Relaxed structures from a DFT study of Pt(cyclo[CCHCHCHCH])(CH3)3 adsorbed on Si-terminated PtSi(011) (axes b < a < c)

They can include metastable forms and reference structures, such as a clean host or a free molecule. Learned potentials proposed many of the starting structures, and made any amorphous part.

A slab (C8H13Pt49Si48), relaxed in rev-vdW-DF2 with the first 48 atoms held:
118
Lattice="13.2958 0 0 -5.9615 11.8844 0 0 0 25" pbc="T T F"
Si 6.135 1.099 6
Si 12.101 1.52 6
Si 1.321 4.07 6
Si 7.286 4.491 6
Si -3.494 7.041 6
Si 2.472 7.462 6
Si 4.988 10.012 6
Si -2.342 10.433 6
Pt 3.877 0.831 6.859
Pt 8.06 2.352 6.859
Pt -0.938 3.802 6.859
Pt 3.245 5.323 6.859
Pt 7.544 6.773 6.859
Pt -1.569 8.294 6.859
Pt 2.729 9.744 6.859
Pt 6.912 11.265 6.859
Pt 10.164 0.376 7.21
Pt 1.167 1.826 7.21
Pt 5.35 3.347 7.21
Pt 9.648 4.797 7.21
Pt 0.535 6.318 7.21
Pt 4.834 7.768 7.21
Pt -4.279 9.289 7.21
Pt 0.019 10.739 7.21
Si 7.906 0.108 8.069
Si 10.422 2.658 8.069
Si 3.091 3.079 8.069
Si 5.607 5.629 8.069
Si -1.723 6.051 8.069
Si 0.793 8.601 8.069
Si 6.758 9.022 8.069
Si -4.021 11.572 8.069
Si 4.608 0.151 9.099
Si 7.124 2.701 9.099
Si -0.206 3.122 9.099
Si 2.31 5.672 9.099
Si 8.275 6.093 9.099
Si -2.505 8.643 9.099
Si 3.461 9.065 9.099
Si 5.977 11.615 9.099
Pt 0.567 0.984 9.958
Pt 4.866 2.433 9.958
Pt 9.049 3.955 9.958
Pt 0.051 5.405 9.958
Pt 4.234 6.926 9.958
Pt 8.533 8.376 9.958
Pt -0.58 9.897 9.958
Pt 3.719 11.347 9.958
Pt 2.137 3.445 10.246
Pt 6.946 0.467 10.254
Pt 11.173 1.957 10.25
Pt 6.361 4.939 10.259
Pt -2.678 6.416 10.262
Pt 1.547 7.91 10.265
Pt 5.803 9.387 10.264
Pt -3.273 10.881 10.266
Si 2.846 1.301 11.107
Si 8.933 1.638 11.093
Si -1.941 4.259 11.105
Si 4.127 4.611 11.111
Si 6.507 7.244 11.122
Si -0.685 7.587 11.114
Si 1.698 10.213 11.118
Si 7.789 10.556 11.123
Si -0.459 1.233 12.292
Si 5.513 1.657 12.284
Si 8.034 4.212 12.295
Si 0.72 4.638 12.305
Si 3.226 7.174 12.296
Si 9.2 7.589 12.28
Si -1.589 10.146 12.279
Si 4.374 10.557 12.29
Pt 1.542 2.428 12.994
Pt 5.717 3.963 13.048
Pt 10.034 5.389 12.998
Pt 5.211 8.379 13.042
Pt -3.917 9.897 13.043
Pt 0.383 11.357 13.029
Pt 10.507 0.992 13.054
Pt 0.889 6.934 13.068
Pt 3.567 0.428 13.194
Pt 7.826 1.906 13.17
Pt -1.218 3.426 13.21
Pt 3.026 4.876 13.186
Pt 7.245 6.383 13.206
Pt -1.796 7.867 13.191
Pt 2.418 9.339 13.203
Pt 6.674 10.831 13.203
Si 1.285 0.181 14.142
Si 9.775 3.162 14.097
Si 0.131 9.11 14.147
Si 2.655 11.634 14.121
Si 3.807 2.716 14.158
Si -1.036 5.737 14.193
Si 4.966 6.121 14.169
Si 7.479 8.675 14.164
H 1.751 4.294 15.76
H 0.477 2.375 15.943
C 9.699 3.322 15.896
H 1.489 6.043 16.067
Pt -0.875 4.735 16.194
H 9.831 5.521 16.239
H 12.062 2.027 16.409
C 1.192 5.026 16.358
H -0.313 7.448 16.446
C -0.38 2.702 16.549
H -2.098 7.265 16.467
C 10.152 4.533 16.574
H 9.382 1.249 16.654
C -1.145 6.798 16.754
C 9.611 2.295 16.861
H 1.417 4.866 17.426
H -0.078 2.69 17.61
H -1.116 6.685 17.851
C 10.28 4.183 17.959
C 9.974 2.82 18.114
H 10.514 4.88 18.763
H 10.043 2.254 19.042

A slab (C8H13Pt49Si48), relaxed in rev-vdW-DF2 with the first 48 atoms held:
118
Lattice="13.2958 0 0 -5.9615 11.8844 0 0 0 25" pbc="T T F"
Si 6.135 1.099 6
Si 12.101 1.52 6
Si 1.321 4.07 6
Si 7.286 4.491 6
Si -3.494 7.041 6
Si 2.472 7.462 6
Si 4.988 10.012 6
Si -2.342 10.433 6
Pt 3.877 0.831 6.859
Pt 8.06 2.352 6.859
Pt -0.938 3.802 6.859
Pt 3.245 5.323 6.859
Pt 7.544 6.773 6.859
Pt -1.569 8.294 6.859
Pt 2.729 9.744 6.859
Pt 6.912 11.265 6.859
Pt 10.164 0.376 7.21
Pt 1.167 1.826 7.21
Pt 5.35 3.347 7.21
Pt 9.648 4.797 7.21
Pt 0.535 6.318 7.21
Pt 4.834 7.768 7.21
Pt -4.279 9.289 7.21
Pt 0.019 10.739 7.21
Si 7.906 0.108 8.069
Si 10.422 2.658 8.069
Si 3.091 3.079 8.069
Si 5.607 5.629 8.069
Si -1.723 6.051 8.069
Si 0.793 8.601 8.069
Si 6.758 9.022 8.069
Si -4.021 11.572 8.069
Si 4.608 0.151 9.099
Si 7.124 2.701 9.099
Si -0.206 3.122 9.099
Si 2.31 5.672 9.099
Si 8.275 6.093 9.099
Si -2.505 8.643 9.099
Si 3.461 9.065 9.099
Si 5.977 11.615 9.099
Pt 0.567 0.984 9.958
Pt 4.866 2.433 9.958
Pt 9.049 3.955 9.958
Pt 0.051 5.405 9.958
Pt 4.234 6.926 9.958
Pt 8.533 8.376 9.958
Pt -0.58 9.897 9.958
Pt 3.719 11.347 9.958
Pt 6.952 0.474 10.254
Pt 11.178 1.968 10.259
Pt 2.129 3.442 10.269
Pt 6.365 4.94 10.255
Pt -2.678 6.414 10.263
Pt 1.543 7.909 10.265
Pt 5.801 9.382 10.253
Pt -3.269 10.871 10.259
Si 2.852 1.292 11.106
Si 8.945 1.639 11.116
Si -1.969 4.269 11.12
Si 4.125 4.622 11.099
Si 6.514 7.241 11.113
Si -0.69 7.583 11.116
Si 1.696 10.214 11.111
Si 7.789 10.557 11.097
Si -0.419 1.219 12.308
Si 5.53 1.649 12.302
Si 8.061 4.191 12.285
Si 0.729 4.595 12.288
Si 3.232 7.171 12.276
Si 9.197 7.588 12.291
Si -1.614 10.141 12.286
Si 4.373 10.567 12.284
Pt 10.538 0.991 13.041
Pt 5.721 3.964 13.018
Pt 10.034 5.4 13.042
Pt 0.906 6.913 13.029
Pt 5.198 8.374 13.023
Pt 0.387 11.338 13.019
Pt 1.555 2.398 13.07
Pt -3.956 9.907 13.06
Pt 3.571 0.446 13.194
Pt 7.834 1.899 13.195
Pt -1.227 3.401 13.203
Pt 3.023 4.895 13.183
Pt 7.24 6.355 13.192
Pt -1.805 7.849 13.198
Pt 2.427 9.338 13.192
Pt 6.68 10.816 13.161
Si 3.829 2.771 14.101
Si 7.457 8.648 14.079
Si 0.149 9.075 14.109
Si 9.784 3.138 14.169
Si -0.997 5.693 14.163
Si 4.959 6.112 14.156
Si 2.656 11.633 14.164
Si 1.325 0.186 14.32
H -0.217 1.583 15.702
C 0.183 0.572 15.872
C 4.094 2.463 15.866
H -1.439 10.159 15.935
H 6.711 11.712 15.916
H -3.499 9.087 16.133
H 6.287 2.552 16.216
H -0.833 11.825 16.312
Pt -3.445 11.798 16.37
H 8.16 9.728 16.496
C 5.284 2.411 16.617
H 1.996 2.545 16.613
C -1.566 11.047 16.572
C -4.059 9.831 16.715
C 2.989 2.107 16.754
H 0.627 0.59 16.907
H -1.449 10.753 17.627
H -3.9 9.638 17.789
C 4.961 2.084 17.951
C 3.57 1.932 18.055
H 5.678 1.95 18.76
H 3.011 1.769 18.976

A slab (C8H13Pt49Si48), relaxed in rev-vdW-DF2 with the first 48 atoms held:
118
Lattice="13.2958 0 0 -5.9615 11.8844 0 0 0 25" pbc="T T F"
Si 6.135 1.099 6
Si 12.101 1.52 6
Si 1.321 4.07 6
Si 7.286 4.491 6
Si -3.494 7.041 6
Si 2.472 7.462 6
Si 4.988 10.012 6
Si -2.342 10.433 6
Pt 3.877 0.831 6.859
Pt 8.06 2.352 6.859
Pt -0.938 3.802 6.859
Pt 3.245 5.323 6.859
Pt 7.544 6.773 6.859
Pt -1.569 8.294 6.859
Pt 2.729 9.744 6.859
Pt 6.912 11.265 6.859
Pt 10.164 0.376 7.21
Pt 1.167 1.826 7.21
Pt 5.35 3.347 7.21
Pt 9.648 4.797 7.21
Pt 0.535 6.318 7.21
Pt 4.834 7.768 7.21
Pt -4.279 9.289 7.21
Pt 0.019 10.739 7.21
Si 7.906 0.108 8.069
Si 10.422 2.658 8.069
Si 3.091 3.079 8.069
Si 5.607 5.629 8.069
Si -1.723 6.051 8.069
Si 0.793 8.601 8.069
Si 6.758 9.022 8.069
Si -4.021 11.572 8.069
Si 4.608 0.151 9.099
Si 7.124 2.701 9.099
Si -0.206 3.122 9.099
Si 2.31 5.672 9.099
Si 8.275 6.093 9.099
Si -2.505 8.643 9.099
Si 3.461 9.065 9.099
Si 5.977 11.615 9.099
Pt 0.567 0.984 9.958
Pt 4.866 2.433 9.958
Pt 9.049 3.955 9.958
Pt 0.051 5.405 9.958
Pt 4.234 6.926 9.958
Pt 8.533 8.376 9.958
Pt -0.58 9.897 9.958
Pt 3.719 11.347 9.958
Pt 6.325 4.918 10.24
Pt -2.647 6.443 10.228
Pt 1.535 7.914 10.238
Pt 6.947 0.469 10.267
Pt 11.176 1.959 10.267
Pt 2.127 3.444 10.26
Pt 5.807 9.386 10.26
Pt -3.273 10.875 10.289
Si 2.836 1.306 11.127
Si 8.943 1.625 11.119
Si -1.865 4.252 11.08
Si 4.085 4.615 11.125
Si 6.526 7.233 11.069
Si 1.695 10.207 11.119
Si 7.791 10.565 11.129
Si -0.671 7.57 11.182
Si 7.933 4.146 12.24
Si -0.458 1.268 12.288
Si 5.485 1.597 12.286
Si 3.262 7.187 12.297
Si 9.171 7.61 12.271
Si -1.625 10.06 12.319
Si 4.366 10.626 12.296
Si 0.678 4.673 12.412
Pt 9.933 5.349 12.711
Pt 1.542 2.464 13.034
Pt 5.657 3.914 13.029
Pt 1.002 6.969 13.002
Pt 5.208 8.428 13.008
Pt 0.355 11.299 13.031
Pt 10.503 1.024 13.126
Pt 7.205 6.361 13.13
Pt -3.95 9.859 13.121
Pt 3.537 0.38 13.202
Pt 7.793 1.879 13.199
Pt -1.229 3.428 13.245
Pt 2.461 9.402 13.218
Pt 6.668 10.876 13.198
Pt 3.037 4.891 13.268
Pt -1.775 7.739 13.289
Si 9.759 3.233 14.06
Si 4.977 6.131 14.123
Si 0.161 9.008 14.097
Si 1.261 0.212 14.168
Si 3.774 2.677 14.174
Si 7.423 8.707 14.171
Si 2.646 11.661 14.192
Si -1.722 5.541 14.468
H 7.197 3.91 15.694
Pt 6.386 7.25 15.844
C 9.433 3.962 15.893
C 8.081 4.531 15.853
C 8.085 5.928 15.894
H 3.783 8.203 15.917
H 4.925 9.572 16.014
C 10.333 5.164 16.129
C 9.437 6.292 16.119
H -3.502 7.321 16.212
C 4.732 8.545 16.354
H 9.595 3.091 16.55
H 5.454 4.822 16.789
H -2.214 5.074 16.927
C 5.45 5.844 17.189
H 7.06 9.418 17.34
H 4.421 6.158 17.396
H 4.643 8.534 17.449
H 8.347 8.173 17.5
C 7.267 8.349 17.457
H 6.06 5.886 18.1
H 6.786 7.971 18.367

A slab (C8H13Pt49Si48), relaxed in rev-vdW-DF2 with the first 48 atoms held:
118
Lattice="13.2958 0 0 -5.9615 11.8844 0 0 0 25" pbc="T T F"
Si 6.135 1.099 6
Si 12.101 1.52 6
Si 1.321 4.07 6
Si 7.286 4.491 6
Si -3.494 7.041 6
Si 2.472 7.462 6
Si 4.988 10.012 6
Si -2.342 10.433 6
Pt 3.877 0.831 6.859
Pt 8.06 2.352 6.859
Pt -0.938 3.802 6.859
Pt 3.245 5.323 6.859
Pt 7.544 6.773 6.859
Pt -1.569 8.294 6.859
Pt 2.729 9.744 6.859
Pt 6.912 11.265 6.859
Pt 10.164 0.376 7.21
Pt 1.167 1.826 7.21
Pt 5.35 3.347 7.21
Pt 9.648 4.797 7.21
Pt 0.535 6.318 7.21
Pt 4.834 7.768 7.21
Pt -4.279 9.289 7.21
Pt 0.019 10.739 7.21
Si 7.906 0.108 8.069
Si 10.422 2.658 8.069
Si 3.091 3.079 8.069
Si 5.607 5.629 8.069
Si -1.723 6.051 8.069
Si 0.793 8.601 8.069
Si 6.758 9.022 8.069
Si -4.021 11.572 8.069
Si 4.608 0.151 9.099
Si 7.124 2.701 9.099
Si -0.206 3.122 9.099
Si 2.31 5.672 9.099
Si 8.275 6.093 9.099
Si -2.505 8.643 9.099
Si 3.461 9.065 9.099
Si 5.977 11.615 9.099
Pt 0.567 0.984 9.958
Pt 4.866 2.433 9.958
Pt 9.049 3.955 9.958
Pt 0.051 5.405 9.958
Pt 4.234 6.926 9.958
Pt 8.533 8.376 9.958
Pt -0.58 9.897 9.958
Pt 3.719 11.347 9.958
Pt 6.932 0.458 10.207
Pt 1.524 7.898 10.246
Pt 11.191 1.965 10.274
Pt 2.134 3.447 10.266
Pt 6.354 4.944 10.259
Pt -2.685 6.412 10.283
Pt 5.811 9.384 10.259
Pt -3.268 10.881 10.268
Si 8.925 1.657 11.022
Si 2.822 1.305 11.126
Si -1.957 4.279 11.134
Si 4.122 4.612 11.125
Si 6.527 7.238 11.127
Si 1.733 10.194 11.064
Si 7.802 10.546 11.13
Si -0.707 7.583 11.153
Si -0.436 1.234 12.291
Si 5.467 1.678 12.27
Si 8.053 4.246 12.273
Si 0.705 4.64 12.3
Si 3.254 7.147 12.287
Si 9.239 7.583 12.318
Si -1.623 10.149 12.294
Si 4.434 10.532 12.27
Pt 0.385 11.37 12.905
Pt 10.514 0.952 13.005
Pt 5.73 3.967 13.034
Pt 5.253 8.356 13.035
Pt 7.828 1.931 13.077
Pt 1.521 2.451 13.053
Pt 10.023 5.39 13.139
Pt 0.902 6.946 13.05
Pt 2.49 9.328 13.145
Pt -3.914 9.895 13.069
Pt 3.541 0.443 13.21
Pt -1.236 3.415 13.231
Pt 3.015 4.88 13.214
Pt 7.272 6.378 13.222
Pt 6.705 10.824 13.215
Pt -1.761 7.883 13.299
Si 2.603 11.639 14.009
Si 9.792 3.069 14.102
Si 0.24 9.176 14.109
Si 1.281 0.199 14.202
Si 3.803 2.732 14.177
Si -0.965 5.694 14.205
Si 4.976 6.107 14.163
Si 7.489 8.667 14.209
H 6.968 1.984 15.586
C 8.003 1.699 15.784
H 5.464 0.437 15.917
C 8.503 0.37 15.904
H 4.069 9.557 15.868
Pt 1.365 10.33 15.874
C 9.078 2.649 16.07
H 3.025 8.148 16.207
C 9.864 0.507 16.416
C 3.162 9.221 16.384
H 8.865 3.653 16.457
H 0.831 7.707 16.5
C 10.187 1.835 16.558
H -1.219 10.836 16.601
C -0.313 11.455 16.566
H 4.576 11.558 16.606
H -0.671 8.673 16.731
C 0.423 8.674 16.82
H 11.148 2.23 16.885
H 3.247 9.417 17.465
H -0.053 11.797 17.578
H 0.696 8.856 17.87

A slab (C8H13Pt49Si48), relaxed in rev-vdW-DF2 with the first 48 atoms held:
118
Lattice="13.2958 0 0 -5.9615 11.8844 0 0 0 25" pbc="T T F"
Si 6.135 1.099 6
Si 12.101 1.52 6
Si 1.321 4.07 6
Si 7.286 4.491 6
Si -3.494 7.041 6
Si 2.472 7.462 6
Si 4.988 10.012 6
Si -2.342 10.433 6
Pt 3.877 0.831 6.859
Pt 8.06 2.352 6.859
Pt -0.938 3.802 6.859
Pt 3.245 5.323 6.859
Pt 7.544 6.773 6.859
Pt -1.569 8.294 6.859
Pt 2.729 9.744 6.859
Pt 6.912 11.265 6.859
Pt 10.164 0.376 7.21
Pt 1.167 1.826 7.21
Pt 5.35 3.347 7.21
Pt 9.648 4.797 7.21
Pt 0.535 6.318 7.21
Pt 4.834 7.768 7.21
Pt -4.279 9.289 7.21
Pt 0.019 10.739 7.21
Si 7.906 0.108 8.069
Si 10.422 2.658 8.069
Si 3.091 3.079 8.069
Si 5.607 5.629 8.069
Si -1.723 6.051 8.069
Si 0.793 8.601 8.069
Si 6.758 9.022 8.069
Si -4.021 11.572 8.069
Si 4.608 0.151 9.099
Si 7.124 2.701 9.099
Si -0.206 3.122 9.099
Si 2.31 5.672 9.099
Si 8.275 6.093 9.099
Si -2.505 8.643 9.099
Si 3.461 9.065 9.099
Si 5.977 11.615 9.099
Pt 0.567 0.984 9.958
Pt 4.866 2.433 9.958
Pt 9.049 3.955 9.958
Pt 0.051 5.405 9.958
Pt 4.234 6.926 9.958
Pt 8.533 8.376 9.958
Pt -0.58 9.897 9.958
Pt 3.719 11.347 9.958
Pt -2.676 6.444 10.206
Pt 6.956 0.471 10.274
Pt 11.162 1.949 10.261
Pt 2.138 3.437 10.256
Pt 6.351 4.928 10.255
Pt 1.543 7.897 10.296
Pt 5.801 9.384 10.278
Pt -3.272 10.878 10.259
Si -1.928 4.264 11.002
Si 2.858 1.296 11.11
Si 4.119 4.61 11.125
Si 6.508 7.233 11.109
Si -0.687 7.588 11.13
Si 1.695 10.211 11.137
Si 7.792 10.553 11.117
Si 8.938 1.624 11.161
Si -0.438 1.168 12.266
Si 5.554 1.65 12.303
Si 7.987 4.184 12.302
Si 0.716 4.602 12.287
Si 3.169 7.174 12.306
Si 9.171 7.602 12.276
Si -1.571 10.131 12.296
Si 4.371 10.558 12.309
Pt 10.009 5.384 12.775
Pt 1.546 2.405 13.019
Pt -3.915 9.888 13.027
Pt 10.517 0.96 13.118
Pt -1.221 3.344 13.071
Pt 5.698 3.954 13.07
Pt 5.182 8.359 13.08
Pt 0.401 11.358 13.065
Pt 3.587 0.418 13.191
Pt 2.997 4.86 13.215
Pt 7.22 6.393 13.203
Pt 0.852 6.857 13.167
Pt -1.802 7.827 13.204
Pt 2.405 9.335 13.232
Pt 6.69 10.8 13.215
Pt 7.863 1.939 13.292
Si 1.302 0.162 14.127
Si 9.875 3.263 14.096
Si -1.245 5.58 14.126
Si 4.915 6.123 14.086
Si 3.788 2.697 14.183
Si 7.471 8.677 14.229
Si 0.115 9.076 14.168
Si 2.667 11.63 14.186
C 10.089 4.13 15.885
H -2.866 9.171 15.919
C -2.018 5.102 15.987
H 7.908 4.609 16.057
C 8.925 5.007 16.089
C -2.629 6.379 16.309
C 9.25 6.359 16.256
Pt 7.923 7.995 16.299
H 6.32 5.707 16.405
H 5.321 7.205 16.42
H 5.579 9.497 16.407
H -2.032 7.269 16.52
H -4.043 10.377 16.505
H 6.986 10.604 16.467
H 10.165 3.279 16.585
H -1.152 4.76 16.571
C -3.731 9.323 16.579
C 6.258 6.741 16.776
C 6.612 9.613 16.765
H -3.425 9.119 17.623
H 6.202 6.693 17.88
H 6.613 9.556 17.868
